Relaxed structures from a DFT study of these cases, among others:
- a parallel bilayer of PtSe2 in AbC AbC stacking; sites lettered from the bottom, anions in capitals
- a parallel bilayer of PtSe2 in AbC BcA stacking; sites lettered from the bottom, anions in capitals
- a parallel bilayer of PtSe2 midway between AbC AbC and AbC BcA stacking; sites lettered from the bottom, anions in capitals
- a parallel bilayer of PtSe2 in AbC CaB stacking; sites lettered from the bottom, anions in capitals
- a parallel bilayer of PtSe2 sliding from AbC AbC to AbC BcA stacking; sites lettered from the bottom, anions in capitals
- a parallel bilayer of PtSe2 with its upper layer shifted 1/6 of the cell's long diagonal from AbC CaB stacking; sites lettered from the bottom, anions in capitals
- a parallel bilayer of PtSe2 with its upper layer shifted 5/12 of the cell's long diagonal from AbC CaB stacking; sites lettered from the bottom, anions in capitals
- a parallel bilayer of PtSe2 with its upper layer shifted 7/12 of the cell's long diagonal from AbC CaB stacking; sites lettered from the bottom, anions in capitals

They can include metastable forms, forms that only their symmetry keeps from distorting, and reference structures, such as a clean host or a free molecule. Many lattices were held, and may come from another functional.

A free-standing sheet (2 Pt and 4 Se atoms), relaxed in r2SCAN+rVV10:
6
Lattice="3.1932 -1.8436 0 3.1932 1.8436 0 0 0 23" pbc="T T F"
Se 0 0 6.947
Pt 2.129 0 8.274
Se 4.258 0 9.602
Se 4.258 0 13.398
Pt 0 0 14.726
Se 2.129 0 16.053

A free-standing sheet (2 Pt and 4 Se atoms), relaxed in r2SCAN+rVV10 with the layers' lateral shift held:
6
Lattice="3.1932 -1.8436 0 3.1932 1.8436 0 0 0 23" pbc="T T F"
Se 0.001 0 7.103
Pt 2.131 0 8.432
Se 4.254 0 9.758
Se 5.326 0 13.242
Pt 1.062 0 14.568
Se 3.192 0 15.897

A free-standing sheet (2 Pt and 4 Se atoms), relaxed in r2SCAN+rVV10:
6
Lattice="3.1932 -1.8436 0 3.1932 1.8436 0 0 0 23" pbc="T T F"
Se 0 0 7.42
Pt 2.129 0 8.754
Se 4.258 0 10.072
Se 0 0 12.928
Pt 2.129 0 14.246
Se 4.258 0 15.58

A free-standing sheet (2 Pt and 4 Se atoms), relaxed in r2SCAN+rVV10 with the layers' lateral shift held:
6
Lattice="3.1932 -1.8436 0 3.1932 1.8436 0 0 0 23" pbc="T T F"
Se 6.386 0 7.334
Pt 2.126 0 8.666
Se 4.261 0 9.988
Se 0.529 0 13.012
Pt 2.663 0 14.334
Se 4.791 0 15.666

A free-standing sheet (2 Pt and 4 Se atoms), relaxed in r2SCAN+rVV10 with the layers' lateral shift held:
6
Lattice="3.1932 -1.8436 0 3.1932 1.8436 0 0 0 23" pbc="T T F"
Se 0 0 7.258
Pt 2.127 0 8.588
Se 4.259 0 9.912
Se 1.063 0 13.088
Pt 3.195 0 14.412
Se 5.322 0 15.742

A free-standing sheet (2 Pt and 4 Se atoms), relaxed in r2SCAN+rVV10 with the layers' lateral shift held:
6
Lattice="3.1932 -1.8436 0 3.1932 1.8436 0 0 0 23" pbc="T T F"
Se 0 0 7.254
Pt 2.128 0 8.583
Se 4.258 0 9.909
Se 1.597 0 13.091
Pt 3.726 0 14.417
Se 5.854 0 15.746

A free-standing sheet (2 Pt and 4 Se atoms), relaxed in r2SCAN+rVV10:
6
Lattice="3.1932 -1.8436 0 3.1932 1.8436 0 0 0 23" pbc="T T F"
Se 0 0 7.271
Pt 2.129 0 8.601
Se 4.258 0 9.927
Se 2.129 0 13.073
Pt 4.258 0 14.399
Se 0 0 15.729

A free-standing sheet (2 Pt and 4 Se atoms), relaxed in r2SCAN+rVV10 with the layers' lateral shift held:
6
Lattice="3.1932 -1.8436 0 3.1932 1.8436 0 0 0 23" pbc="T T F"
Se 6.385 0 7.092
Pt 2.127 0 8.42
Se 4.26 0 9.747
Se 3.19 0 13.253
Pt 5.324 0 14.58
Se 1.065 0 15.908

A free-standing sheet (2 Pt and 4 Se atoms), relaxed in rev-vdW-DF2:
6
Lattice="3.2153 -1.8564 0 3.2153 1.8564 0 0 0 23" pbc="T T F"
Se 0 0 6.996
Pt 2.144 0 8.327
Se 4.287 0 9.66
Se 4.287 0 13.34
Pt 0 0 14.673
Se 2.144 0 16.004

A free-standing sheet (2 Pt and 4 Se atoms), relaxed in rev-vdW-DF2 with the layers' lateral shift held:
6
Lattice="3.2153 -1.8564 0 3.2153 1.8564 0 0 0 23" pbc="T T F"
Se 0.001 0 7.16
Pt 2.147 0 8.494
Se 4.283 0 9.824
Se 5.363 0 13.176
Pt 1.068 0 14.506
Se 3.215 0 15.84

A free-standing sheet (2 Pt and 4 Se atoms), relaxed in rev-vdW-DF2:
6
Lattice="3.2153 -1.8564 0 3.2153 1.8564 0 0 0 23" pbc="T T F"
Se 0 0 7.554
Pt 2.144 0 8.897
Se 4.287 0 10.216
Se 0 0 12.784
Pt 2.144 0 14.103
Se 4.287 0 15.446

A free-standing sheet (2 Pt and 4 Se atoms), relaxed in rev-vdW-DF2 with the layers' lateral shift held:
6
Lattice="3.2153 -1.8564 0 3.2153 1.8564 0 0 0 23" pbc="T T F"
Se 6.429 0 7.438
Pt 2.14 0 8.778
Se 4.292 0 10.101
Se 0.531 0 12.899
Pt 2.683 0 14.222
Se 4.824 0 15.562

A free-standing sheet (2 Pt and 4 Se atoms), relaxed in rev-vdW-DF2 with the layers' lateral shift held:
6
Lattice="3.2153 -1.8564 0 3.2153 1.8564 0 0 0 23" pbc="T T F"
Se 6.43 0 7.32
Pt 2.141 0 8.657
Se 4.29 0 9.985
Se 1.069 0 13.015
Pt 3.217 0 14.343
Se 5.36 0 15.68

A free-standing sheet (2 Pt and 4 Se atoms), relaxed in rev-vdW-DF2 with the layers' lateral shift held:
6
Lattice="3.2153 -1.8564 0 3.2153 1.8564 0 0 0 23" pbc="T T F"
Se 0 0 7.297
Pt 2.143 0 8.632
Se 4.288 0 9.962
Se 1.607 0 13.038
Pt 3.752 0 14.368
Se 5.895 0 15.703

A free-standing sheet (2 Pt and 4 Se atoms), relaxed in rev-vdW-DF2:
6
Lattice="3.2153 -1.8564 0 3.2153 1.8564 0 0 0 23" pbc="T T F"
Se 0 0 7.306
Pt 2.144 0 8.641
Se 4.287 0 9.973
Se 2.144 0 13.027
Pt 4.287 0 14.359
Se 0 0 15.694

A free-standing sheet (2 Pt and 4 Se atoms), relaxed in rev-vdW-DF2 with the layers' lateral shift held:
6
Lattice="3.2153 -1.8564 0 3.2153 1.8564 0 0 0 23" pbc="T T F"
Se 0 0 7.141
Pt 2.142 0 8.474
Se 4.289 0 9.805
Se 3.213 0 13.195
Pt 5.361 0 14.526
Se 1.072 0 15.859

A free-standing sheet (2 Pt and 4 Se atoms), relaxed in optB86b-vdW:
6
Lattice="3.2127 -1.8549 0 3.2127 1.8549 0 0 0 23" pbc="T T F"
Se 0 0 6.995
Pt 2.142 0 8.327
Se 4.284 0 9.661
Se 4.284 0 13.339
Pt 0 0 14.673
Se 2.142 0 16.005

A free-standing sheet (2 Pt and 4 Se atoms), relaxed in optB86b-vdW with the layers' lateral shift held:
6
Lattice="3.2127 -1.8549 0 3.2127 1.8549 0 0 0 23" pbc="T T F"
Se 0.001 0 7.158
Pt 2.145 0 8.492
Se 4.28 0 9.823
Se 5.359 0 13.177
Pt 1.068 0 14.508
Se 3.212 0 15.842

A free-standing sheet (2 Pt and 4 Se atoms), relaxed in optB86b-vdW:
6
Lattice="3.2127 -1.8549 0 3.2127 1.8549 0 0 0 23" pbc="T T F"
Se 0 0 7.546
Pt 2.142 0 8.89
Se 4.284 0 10.21
Se 0 0 12.79
Pt 2.142 0 14.11
Se 4.284 0 15.454

A free-standing sheet (2 Pt and 4 Se atoms), relaxed in optB86b-vdW with the layers' lateral shift held:
6
Lattice="3.2127 -1.8549 0 3.2127 1.8549 0 0 0 23" pbc="T T F"
Se 6.424 0 7.431
Pt 2.138 0 8.771
Se 4.289 0 10.096
Se 0.531 0 12.904
Pt 2.681 0 14.229
Se 4.82 0 15.569

A free-standing sheet (2 Pt and 4 Se atoms), relaxed in optB86b-vdW with the layers' lateral shift held:
6
Lattice="3.2127 -1.8549 0 3.2127 1.8549 0 0 0 23" pbc="T T F"
Se 6.425 0 7.316
Pt 2.14 0 8.654
Se 4.286 0 9.983
Se 1.068 0 13.017
Pt 3.215 0 14.346
Se 5.355 0 15.684

A free-standing sheet (2 Pt and 4 Se atoms), relaxed in optB86b-vdW with the layers' lateral shift held:
6
Lattice="3.2127 -1.8549 0 3.2127 1.8549 0 0 0 23" pbc="T T F"
Se 0 0 7.295
Pt 2.141 0 8.63
Se 4.284 0 9.962
Se 1.606 0 13.038
Pt 3.749 0 14.37
Se 5.89 0 15.705

A free-standing sheet (2 Pt and 4 Se atoms), relaxed in optB86b-vdW:
6
Lattice="3.2127 -1.8549 0 3.2127 1.8549 0 0 0 23" pbc="T T F"
Se 0 0 7.304
Pt 2.142 0 8.64
Se 4.284 0 9.972
Se 2.142 0 13.028
Pt 4.284 0 14.36
Se 0 0 15.696

A free-standing sheet (2 Pt and 4 Se atoms), relaxed in optB86b-vdW with the layers' lateral shift held:
6
Lattice="3.2127 -1.8549 0 3.2127 1.8549 0 0 0 23" pbc="T T F"
Se -0.001 0 7.139
Pt 2.14 0 8.473
Se 4.286 0 9.805
Se 3.21 0 13.195
Pt 5.356 0 14.527
Se 1.071 0 15.861

A free-standing sheet (2 Pt and 4 Se atoms), relaxed in LDA:
6
Lattice="3.1857 -1.8393 0 3.1857 1.8393 0 0 0 23" pbc="T T F"
Se 0 0 7.098
Pt 2.124 0 8.394
Se 4.248 0 9.692
Se 4.248 0 13.308
Pt 0 0 14.606
Se 2.124 0 15.902

A free-standing sheet (2 Pt and 4 Se atoms), relaxed in LDA with the layers' lateral shift held:
6
Lattice="3.1857 -1.8393 0 3.1857 1.8393 0 0 0 23" pbc="T T F"
Se 0 0 7.28
Pt 2.127 0 8.579
Se 4.244 0 9.875
Se 5.313 0 13.125
Pt 1.058 0 14.421
Se 3.186 0 15.72

A free-standing sheet (2 Pt and 4 Se atoms), relaxed in LDA:
6
Lattice="3.1857 -1.8393 0 3.1857 1.8393 0 0 0 23" pbc="T T F"
Se 0 0 7.738
Pt 2.124 0 9.049
Se 4.248 0 10.334
Se 0 0 12.666
Pt 2.124 0 13.951
Se 4.248 0 15.262

A free-standing sheet (2 Pt and 4 Se atoms), relaxed in LDA with the layers' lateral shift held:
6
Lattice="3.1857 -1.8393 0 3.1857 1.8393 0 0 0 23" pbc="T T F"
Se 6.37 0 7.618
Pt 2.119 0 8.926
Se 4.254 0 10.214
Se 0.524 0 12.786
Pt 2.66 0 14.074
Se 4.78 0 15.382

A free-standing sheet (2 Pt and 4 Se atoms), relaxed in LDA with the layers' lateral shift held:
6
Lattice="3.1857 -1.8393 0 3.1857 1.8393 0 0 0 23" pbc="T T F"
Se 6.37 0 7.462
Pt 2.121 0 8.764
Se 4.251 0 10.058
Se 1.058 0 12.942
Pt 3.188 0 14.236
Se 5.311 0 15.538

A free-standing sheet (2 Pt and 4 Se atoms), relaxed in LDA with the layers' lateral shift held:
6
Lattice="3.1857 -1.8393 0 3.1857 1.8393 0 0 0 23" pbc="T T F"
Se 6.371 0 7.421
Pt 2.123 0 8.721
Se 4.249 0 10.018
Se 1.592 0 12.982
Pt 3.717 0 14.279
Se 5.841 0 15.579

A free-standing sheet (2 Pt and 4 Se atoms), relaxed in LDA:
6
Lattice="3.1857 -1.8393 0 3.1857 1.8393 0 0 0 23" pbc="T T F"
Se 0 0 7.428
Pt 2.124 0 8.727
Se 4.248 0 10.026
Se 2.124 0 12.974
Pt 4.248 0 14.273
Se 0 0 15.572

A free-standing sheet (2 Pt and 4 Se atoms), relaxed in LDA with the layers' lateral shift held:
6
Lattice="3.1857 -1.8393 0 3.1857 1.8393 0 0 0 23" pbc="T T F"
Se 0.001 0 7.254
Pt 2.122 0 8.552
Se 4.249 0 9.849
Se 3.184 0 13.151
Pt 5.312 0 14.448
Se 1.061 0 15.746

A free-standing sheet (2 Pt and 4 Se atoms), relaxed in r2SCAN+rVV10 with the layers' lateral shift held:
6
Lattice="3.1932 -1.8436 0 3.1932 1.8436 0 0 0 23" pbc="T T F"
Se 3.193 1.842 7.187
Pt 2.128 -0.002 8.516
Se 4.259 0.003 9.841
Se 1.063 0.458 13.159
Pt 3.194 0.463 14.484
Se 5.322 0.462 15.813
